Relaxed structures: amorphous Ge19Ga13Te68

A learned potential made each cell by melting and quenching, and set its density. DFT then relaxed only the atoms.

A cell of the glass (Ga10Ge15Te54), relaxed in r2SCAN-D3:
79
Lattice="13.9743 0 0 0 13.9743 0 0 0 13.9743" pbc="T T T"
Te 8.566 3.871 0.182
Ga 6.621 12.847 0.209
Ge 1.476 4.188 0.301
Te 12.807 3.819 0.504
Te 1.607 12.103 0.628
Te 8.956 11.826 0.656
Ge 12.938 12.207 0.769
Te 2.793 1.909 0.907
Ga 6.838 5.645 0.973
Te 5.408 3.079 1.105
Te 12.12 6.362 1.158
Ge 0.474 7.73 1.63
Te 11.989 10.101 1.99
Te 12.371 0.391 2.089
Te 7.94 9.757 2.205
Te 2.287 5.71 2.259
Te 5.653 13.393 2.712
Te 3.759 9.825 2.845
Ge 1.754 11.463 3.163
Te 6.874 6.639 3.311
Ga 2.479 2.158 3.57
Te 8.836 2.531 3.73
Te 0.629 4.024 3.971
Ge 13.612 10.379 4.049
Ge 7.174 11.517 3.964
Te 0.272 7.899 4.293
Ga 6.477 1.4 4.386
Ga 13.312 13.921 4.514
Te 4.602 3.175 4.616
Ga 8.347 5.05 4.696
Te 2.011 13.754 4.679
Te 9.598 12.097 4.76
Te 10.918 5.666 4.935
Ge 4.119 9.197 5.361
Te 12.725 2.235 5.698
Te 10.55 8.242 5.76
Te 4.099 6.671 5.931
Ge 10.109 1.876 5.98
Te 6.433 10.168 6.04
Te 12.708 11.874 6.046
Te 2.128 10.097 6.737
Te 6.605 0.468 6.782
Ge 9.052 13.667 6.759
Te 7.296 5.013 7.089
Te 9.811 3.931 7.745
Te 0.16 6.141 7.719
Ga 2.356 7.611 7.672
Te 12.297 8.247 8.04
Te 1.993 3.289 8.308
Te 12.981 0.319 8.645
Te 3.305 0.846 8.757
Te 9.766 10.017 9.001
Te 5.013 11.931 9.119
Te 9.328 12.84 9.25
Te 6.005 8.255 9.503
Te 9.116 2.044 9.778
Te 3.349 7.793 10.109
Te 5.944 4.016 10.483
Ge 11.602 1.586 10.646
Ga 0.825 3.422 10.628
Te 1.567 11.09 10.633
Ga 13.847 13.088 10.71
Te 12.299 4.142 10.765
Ge 6.823 10.669 10.752
Ga 6.747 6.388 11.246
Te 9.342 6.652 11.294
Te 12.824 7.996 11.316
Ge 3.802 12.529 11.313
Ge 3.537 1.101 11.423
Ge 10.939 9.876 11.412
Te 7.064 0.437 12.128
Te 0.835 1.139 12.109
Te 2.268 5.119 12.068
Te 11.7 12.406 12.301
Ge 6.569 2.902 12.724
Te 0.642 9.483 12.832
Te 8.975 8.933 12.876
Te 5.053 10.951 13.079
Te 5.551 7.182 13.423

A cell of the glass (Ga10Ge15Te53), relaxed in r2SCAN-D3:
78
Lattice="13.9084 0 0 0 13.9084 0 0 0 13.9084" pbc="T T T"
Te 11.924 9.213 0.449
Te 1.566 1.981 0.475
Te 11.426 5.397 0.67
Te 11.089 1.09 1.02
Te 5.687 13.595 0.992
Ge 8.217 9.719 1.246
Ga 7.243 1.803 1.596
Te 7.617 5.64 1.595
Te 2.16 11.729 1.57
Te 1.591 5.373 1.651
Ga 13.44 1.941 2.028
Te 1.434 8.081 2.018
Ge 13.132 4.359 2.339
Ge 8.275 7.81 2.794
Te 5.12 2.782 2.864
Te 9.366 1.799 3.13
Te 8.723 11.548 3.109
Ge 6.29 12.386 3.343
Te 4.786 10.269 3.641
Te 2.272 13.518 3.611
Ge 6.378 4.882 3.694
Te 13.45 13.893 3.894
Te 10.544 7.587 4.043
Te 4.582 6.61 4.393
Ge 6.46 8.442 4.431
Te 13.635 10.301 4.584
Te 12.65 4.764 4.9
Te 1.155 3.436 5.397
Te 0.993 7.966 5.414
Ge 6.113 13.71 5.564
Te 7.88 4.413 5.868
Te 4.408 1.855 5.977
Ga 9.345 6.678 6.165
Ga 0.029 1.227 6.282
Te 8.459 0.492 6.477
Te 11.728 10.793 6.514
Te 7.531 8.501 6.862
Te 2.872 9.34 6.916
Ge 6.102 6.074 7.237
Te 5.622 11.8 7.239
Te 1.521 13.05 7.279
Te 11.634 1.471 7.426
Te 3.025 5.444 8.333
Te 0.035 5.845 8.408
Te 10.78 6.56 8.387
Ga 13.266 11.831 8.363
Ge 7.605 12.962 8.583
Te 4.457 1.678 8.763
Te 9.645 11.431 8.997
Ga 3.404 7.962 9.067
Ge 2.299 0.356 9.518
Te 6.903 4.799 9.555
Te 12.192 13.855 9.748
Te 5.561 8.968 10.039
Te 0.452 2.073 10.099
Te 13.196 9.628 10.07
Ga 9.445 5.254 10.257
Ge 2.289 4.017 10.513
Ge 1.509 8.246 10.717
Te 5.9 13.288 10.747
Te 9.189 9.256 10.826
Te 10.973 3.246 10.956
Te 0.291 5.902 11.228
Ga 6.324 6.777 11.261
Te 2.812 12.538 11.463
Te 4.143 3.702 12.319
Te 8.754 6.738 12.387
Ga 13.444 10.356 12.624
Te 12.945 12.919 12.771
Te 4.379 6.328 12.943
Ge 6.809 12.124 12.914
Te 9.345 12.652 12.943
Te 7.822 2.794 13.18
Te 1.945 9.268 13.169
Ge 9.783 10.107 13.264
Ge 10.366 3.254 13.49
Ga 1.476 13.453 13.557
Te 5.999 9.784 13.816

A cell of the glass (Ga10Ge15Te53), relaxed in r2SCAN-D3:
78
Lattice="13.9084 0 0 0 13.9084 0 0 0 13.9084" pbc="T T T"
Te 12.004 5.45 0.236
Te 8.525 0.195 0.671
Ge 7.083 8.912 0.717
Te 2.215 0.477 0.857
Ga 2.796 4.958 0.929
Ge 1.332 7.055 0.913
Ge 4.995 7.622 1.055
Te 5.346 5.143 1.508
Te 12.37 0.926 1.883
Te 8.883 3.362 1.854
Te 1.556 11.928 1.945
Ge 10.609 12.624 1.9
Ge 6.231 13.689 1.866
Te 13.09 6.939 2.342
Te 2.959 8.385 2.627
Te 8.306 10.095 2.714
Te 8.926 5.929 2.981
Te 1.642 4.023 3.083
Ga 2.999 1.709 3.203
Te 5.591 1.893 3.269
Te 5.996 11.48 3.293
Ge 10.652 2.23 3.42
Ga 13.872 13.252 3.584
Ga 2.744 6.169 4.306
Te 9.137 0.543 4.733
Te 12.208 11.524 4.673
Te 11.906 3.892 4.894
Te 1.542 0.737 5.114
Te 6.198 8.105 5.323
Ge 9.823 5.423 5.355
Te 4.995 5.618 5.487
Te 2.3 10.513 5.765
Te 0.753 6.568 6.056
Te 10.414 7.814 6.164
Ge 10.797 13.085 6.394
Te 6.31 13.746 6.712
Ga 4.553 9.595 6.813
Te 8.171 4.749 7.254
Te 3.66 3.425 7.423
Ga 8.127 7.361 7.39
Te 13.445 13.237 7.429
Ga 1.506 8.714 7.522
Ga 1.551 4.846 7.945
Ge 2.666 12.57 7.913
Te 9.594 11.413 8.003
Te 13.17 3.42 8.304
Te 5.358 11.684 8.321
Te 12.98 9.16 8.444
Te 10.174 1.563 8.551
Te 7.325 1.411 8.857
Te 3.679 8.3 8.876
Ge 0.372 1.229 9.153
Te 3.002 1.415 9.3
Ge 13.293 11.493 9.434
Te 7.542 8.762 9.492
Te 1.517 6.083 10.199
Te 6.059 4.765 10.339
Te 11.447 6.744 10.308
Te 1.722 11.846 10.479
Te 10.865 11.866 10.584
Ge 10.56 0.735 11.111
Ge 13.068 4.032 11.081
Ga 3.735 5.332 11.322
Ga 6.777 7.058 11.343
Te 7.444 0.151 11.36
Te 10.354 4.4 11.396
Te 13.271 1.091 11.529
Te 5.279 1.919 12.43
Te 4.293 7.79 12.398
Ge 12.182 7.629 12.701
Te 6.963 10.699 12.719
Te 2.642 3.381 12.791
Te 4.293 11.394 12.767
Te 0.671 8.682 12.855
Te 8.379 6.94 13.461
Te 12.012 11.778 13.545
Te 10.423 9.446 13.555
Ge 4.627 13.734 13.876

A cell of the glass (Ga10Ge15Te53), relaxed in r2SCAN-D3:
78
Lattice="13.9084 0 0 0 13.9084 0 0 0 13.9084" pbc="T T T"
Te 4.325 2.095 0.072
Te 12.344 6.161 0.099
Te 0.175 10.046 0.427
Ge 10.036 4.792 0.771
Te 7.724 13.573 0.989
Te 2.641 6.6 1.284
Te 8.507 7.07 1.694
Ge 5.914 1.267 1.906
Ge 11.665 13.032 1.895
Te 0.346 12.304 1.967
Te 1.189 3.881 2.074
Ge 11.488 1.659 2.584
Ga 13.103 5.526 2.595
Ge 4.994 6.407 2.616
Te 6.53 3.627 2.884
Te 3.881 0.045 3.143
Te 10.872 4.315 3.324
Te 3.03 10.179 3.295
Te 0.097 1.564 3.372
Ga 8.325 13.036 3.429
Te 5.538 9.167 3.523
Te 10.4 11.388 3.593
Te 13.385 7.825 3.755
Ge 4.336 2.947 4.349
Te 8.899 8.128 4.298
Te 9.449 1.255 4.578
Te 3.742 5.707 4.936
Te 6.784 11.634 5.02
Te 13.572 10.962 5.233
Ge 4.844 13.378 5.505
Ga 10.663 13.108 5.722
Te 8.161 5.98 5.795
Ga 2.196 10.299 5.784
Te 0.656 4.382 6.034
Ge 13.804 6.897 6.14
Te 13.174 13.423 6.346
Te 5.586 1.754 6.477
Ge 5.706 6.472 6.579
Te 12.042 3.469 7.004
Te 1.927 8.12 7.223
Te 3.21 12.274 7.177
Te 10.794 9.409 7.288
Te 11.495 6.699 7.418
Te 5.532 8.864 7.608
Te 8.883 12.62 7.614
Te 9.076 3.142 8.229
Te 1.631 1.812 8.397
Te 5.364 5.055 8.776
Ga 9.6 0.712 9.066
Ge 2.18 4.531 9.12
Ga 13.187 2.632 9.209
Ge 5.111 7.492 9.791
Ga 10.086 9.237 9.795
Te 1.284 11.29 9.855
Te 8.926 6.809 10.001
Te 12.028 0.407 10.125
Ga 1.768 13.842 10.253
Te 8.261 11.017 10.497
Te 4.432 13.834 10.53
Te 13.657 4.787 10.693
Ge 3.941 11.025 10.75
Te 8.871 3.74 10.93
Te 2.791 7.846 10.941
Te 12.226 8.932 11.296
Te 8.224 0.872 11.361
Ge 6.917 7.477 11.488
Te 2.131 3.865 11.878
Ge 13.307 11.366 12.138
Ga 10.62 0.548 12.447
Te 0.9 0.308 12.742
Ga 3.477 6.12 12.779
Te 7.527 9.639 12.846
Te 6.04 5.542 12.978
Ge 3.489 13.742 12.97
Te 3.987 11.296 13.485
Te 10.747 12.05 13.516
Te 10.436 8.24 13.627
Te 11.744 2.355 13.9

A cell of the glass (Ga10Ge15Te54), relaxed in r2SCAN-D3:
79
Lattice="13.9743 0 0 0 13.9743 0 0 0 13.9743" pbc="T T T"
Te 12.901 1.789 0.038
Te 12.686 9.587 0.13
Ge 13.054 12.894 0.106
Ge 13.078 4.956 0.215
Ge 11.696 7.13 0.42
Ge 10.26 10.474 0.401
Te 6.907 1.101 0.646
Ge 9.829 1.459 0.76
Te 1.427 5.959 0.836
Ga 4.511 9.783 0.95
Te 2.011 10.759 0.892
Te 4.853 4.804 1.026
Te 6.405 11.51 1.356
Te 2.775 1.303 2.002
Ga 6.795 3.371 2.019
Te 9.381 4.283 2.03
Ge 0.124 1.676 2.349
Te 7.059 7.581 2.519
Te 10.18 7.356 2.697
Ga 1.991 12.779 2.748
Te 4.193 7.957 2.839
Te 10.101 10.263 3.057
Te 10.101 0.577 3.34
Ga 7.379 10.1 3.327
Ga 1.222 5.743 3.4
Te 13.505 13.369 3.467
Te 13.255 3.83 3.742
Te 0.37 8.24 3.936
Ge 9.152 2.848 4.251
Te 6.583 2.985 4.611
Te 3.354 4.857 4.612
Te 3.442 11.773 4.61
Ga 2.776 9.216 4.765
Te 6.557 13.302 5.65
Te 7.101 7.092 5.722
Te 2.466 1.798 5.842
Te 6.814 10.505 5.84
Te 13.692 11.021 6.037
Ga 0.175 3.028 6.161
Te 10.379 4.173 6.238
Te 9.825 7.76 6.46
Te 8.984 0.094 6.659
Te 12.141 1.532 7.011
Ga 2.759 5.87 6.965
Te 13.376 8.334 7.114
Te 3.264 8.403 7.166
Te 0.272 5.191 7.664
Ge 1.845 0.218 7.846
Te 13.346 13.068 7.92
Te 8.176 3.968 8.018
Ge 6.497 6.173 8.083
Te 3.471 12.249 8.472
Te 4.429 4.752 8.686
Ge 9.373 8.343 8.986
Ge 8.501 0.261 9.29
Te 6.214 1.515 9.824
Te 2.049 1.868 9.923
Te 6.974 7.987 9.881
Te 13.436 9.237 9.851
Te 10.321 10.614 9.904
Ga 3.976 0.106 10.216
Te 10.961 6.538 10.186
Te 7.896 11.941 10.302
Ga 9.49 4.196 10.375
Te 10.221 1.656 10.763
Te 3.627 9.928 10.891
Te 1.052 7.38 11.113
Te 0.095 12.683 11.548
Te 13.7 4.984 11.556
Ge 6.729 2.572 12.337
Ge 2.28 11.62 12.392
Te 4.174 3.523 12.649
Te 8.25 4.919 12.564
Ge 9.86 7.093 12.678
Te 4.176 13.416 12.759
Te 4.462 8.16 12.874
Te 8.376 9.216 13.093
Ge 2.287 1.422 13.17
Te 10.384 12.881 13.419

A cell of the glass (Ga10Ge15Te53), relaxed in r2SCAN-D3:
78
Lattice="13.9084 0 0 0 13.9084 0 0 0 13.9084" pbc="T T T"
Te 13.414 6.171 0.027
Te 12.511 13.359 0.048
Te 9.233 11.604 1.108
Ga 10.905 9.637 1.575
Te 5.718 8.915 1.785
Te 6.275 1.438 2.001
Te 4.526 11.364 1.974
Te 5.888 5.434 2.485
Te 2.356 3.645 2.583
Te 2.037 13.586 2.558
Te 9.646 7.631 2.685
Te 13.077 10.517 2.81
Ge 9.874 1.217 2.874
Te 9.395 3.861 2.89
Te 12.639 1.09 3.006
Ga 3.797 1.5 3.101
Te 2.446 7.805 3.321
Ge 7.663 9.081 3.544
Te 12.888 5.632 3.621
Ge 8.521 11.386 3.608
Ge 13.863 3.278 3.756
Ge 3.714 5.622 3.815
Ge 6.961 3.395 3.908
Te 6.654 12.855 4.703
Te 12.716 8.882 5.005
Te 3.578 10.639 4.971
Ga 2.249 12.929 5.076
Ge 0.797 6.977 5.317
Te 10.272 11.73 5.521
Te 3.991 1.026 5.77
Te 9.428 5.572 5.826
Te 6.619 8.324 5.824
Te 0.328 2.712 6.413
Te 4.018 5.408 6.399
Te 10.756 1.601 6.466
Te 0.083 12.888 6.45
Ge 8.15 12.547 6.829
Ge 0.013 10.364 6.907
Ge 2.928 3.159 7.009
Te 2.396 9.377 7.21
Te 8.861 7.88 7.309
Te 6.847 2.552 7.429
Ge 10.599 4.012 7.56
Te 13.098 4.918 7.65
Ge 8.702 0.8 7.847
Te 6.995 11.096 8.624
Te 12.071 10.114 8.718
Te 3.555 13.176 9.265
Te 2.855 3.444 9.545
Ga 7.415 3.91 9.545
Te 6.031 6.12 9.69
Te 9.933 4.3 10.037
Te 13.287 1.224 10.221
Te 0.97 7.484 10.22
Te 9.293 0.57 10.365
Ga 2.075 1.051 10.371
Te 0.085 11.324 10.52
Ga 7.89 12.274 10.787
Te 4.935 9.343 11.111
Te 13.458 5.293 11.296
Ga 4.145 11.838 11.434
Ge 11.898 12.861 11.409
Te 6.013 2.468 11.515
Te 10.079 10.808 11.535
Ge 5.673 5.082 12.028
Ga 3.02 7.898 12.008
Ga 13.779 9.167 11.978
Te 6.238 12.799 12.736
Ga 13.562 1.652 12.843
Te 2.294 1.493 12.988
Te 11.472 8.398 13.047
Te 2.029 12.161 13.031
Te 3.357 5.536 13.079
Te 7.855 5.233 13.537
Ge 7.507 2.655 13.719
Te 11.784 3.476 13.684
Te 1.734 9.383 13.815
Te 9.838 1.211 13.896
